Relaxed surfaces of U3O10H2 (P-1)

Miller indices refer to the conventional cell with roughly a = 5.6 Å, b = 5.9 Å, c = 7.5 Å, alpha = 73.8°, beta = 71.9°, gamma = 73.5°. A slab's termination, or an adsorbate's site, needn't be the most stable one. Unless it was free, the lattice is the bulk crystal's, which may come from another functional.

A (011) slab (6 H, 30 O and 9 U atoms), relaxed in r2SCAN:
45
Lattice="5.5302 0 0 -0.6154 8.1485 0 0 0 28.4283" pbc="T T F"
O 4.363 5.034 7.909
H 2.384 1.858 8.159
O 4.15 2.256 8.224
O 1.456 1.613 8.346
O 2.329 7.265 8.649
U -0.019 3.306 8.738
O 1.464 4.385 9.05
U 3.301 5.849 9.412
O -0.447 7.347 9.841
U 1.612 0.266 10.313
O 4.237 4.45 10.307
O 0.181 2.042 10.637
O 3.005 1.275 10.792
H 4.827 1.862 11.008
O 2.246 6.537 11.101
O 0.493 8.036 12.519
H 4.057 4.526 12.755
O 0.348 5.15 12.853
O 3.167 4.376 13.121
U 1.754 6.153 13.31
O 4.616 1.967 13.44
O 3.196 7.243 13.766
U 0.051 0.581 14.214
O 1.82 2.067 14.663
O 0.4 7.343 14.988
U 3.262 3.158 15.119
O 1.849 4.935 15.307
O 4.668 4.16 15.575
H 0.959 4.784 15.673
O 4.523 1.274 15.909
O 2.77 2.773 17.327
H 0.189 7.448 17.42
O 2.011 8.036 17.636
O 4.836 7.269 17.791
U 4.02 0.896 18.115
O 0.779 4.861 18.121
O -0.067 1.963 18.588
U 1.715 3.461 19.017
O 3.552 4.925 19.378
U 5.035 6.004 19.691
O 2.687 2.045 19.78
O 3.561 7.697 20.083
O 0.866 7.054 20.204
H 2.632 7.452 20.269
O 0.653 4.277 20.52

A (001) slab (4 H, 20 O and 6 U atoms), relaxed in r2SCAN:
30
Lattice="5.5302 0 0 1.6551 5.6176 0 0 0 28.6993" pbc="T T F"
H 3.247 4.171 7.706
O 4.217 4.179 7.669
O 1.382 4.301 8.433
U 5.485 3.495 9.164
O 1.304 1.467 9.251
O 4.049 2.537 9.917
O 5.019 5.215 10.564
U 2.265 1.382 10.849
O 1.204 3.201 11.147
O 0.494 0.243 11.903
O 3.193 1.311 12.456
U 6.241 4.904 12.603
O 4.835 3.99 13.22
H 3.04 3.63 13.703
O 2.138 3.826 14.017
O 4.674 0.364 14.682
H 3.772 0.561 14.996
O 1.977 0.201 15.479
U 2.226 4.904 16.096
O 3.618 2.88 16.244
O 6.318 3.948 16.797
O 5.608 0.99 17.552
U 4.547 2.809 17.85
O 3.448 4.594 18.136
O 2.763 1.654 18.782
O 5.508 2.724 19.448
U 1.327 0.696 19.535
O 7.085 5.507 20.266
O 2.595 0.012 21.03
H 3.565 0.02 20.993

A (110) slab (6 H, 30 O and 9 U atoms), relaxed in r2SCAN:
45
Lattice="6.8245 0 0 -0.1394 7.4613 0 0 0 27.7433" pbc="T T F"
O 6.637 7.144 7.815
O 0.757 3.562 7.904
O 4.064 7.324 9.479
O 1.645 1.323 9.571
O 5.728 1.969 9.556
H 2.44 5.854 9.609
U 6.591 7.197 9.581
U 3.685 1.636 9.659
O 3.134 3.401 9.748
U 0.651 3.516 9.669
O 5.774 4.995 9.729
O 1.507 5.668 9.778
H 5.181 4.94 10.502
O 6.465 7.327 11.365
O 0.576 3.373 11.534
O 3.628 1.414 11.958
O 4.341 5.111 12.118
H 5.787 7.369 13.044
U 3.607 1.373 13.834
O 1.147 1.498 13.786
O 5.264 2.923 13.845
O 5.147 7.305 13.783
U 0.544 3.249 13.872
O 2.649 3.574 13.899
U 4.306 5.124 13.91
O -0.059 4.999 13.957
O 2.626 6.653 13.96
H 1.986 6.59 14.7
O 3.572 1.386 15.625
O 4.285 5.083 15.785
O 0.513 3.124 16.209
O 1.309 6.632 16.378
H 2.732 1.557 17.241
O 6.406 0.829 17.965
O 2.139 1.502 18.015
O 4.779 3.096 17.995
H 5.472 0.643 18.134
U 0.438 2.981 18.074
U 4.228 4.861 18.084
O 2.185 4.528 18.188
O 6.268 5.174 18.173
U 1.182 6.761 18.162
O 3.71 6.634 18.264
O 0.332 2.935 19.84
O 1.136 6.814 19.928
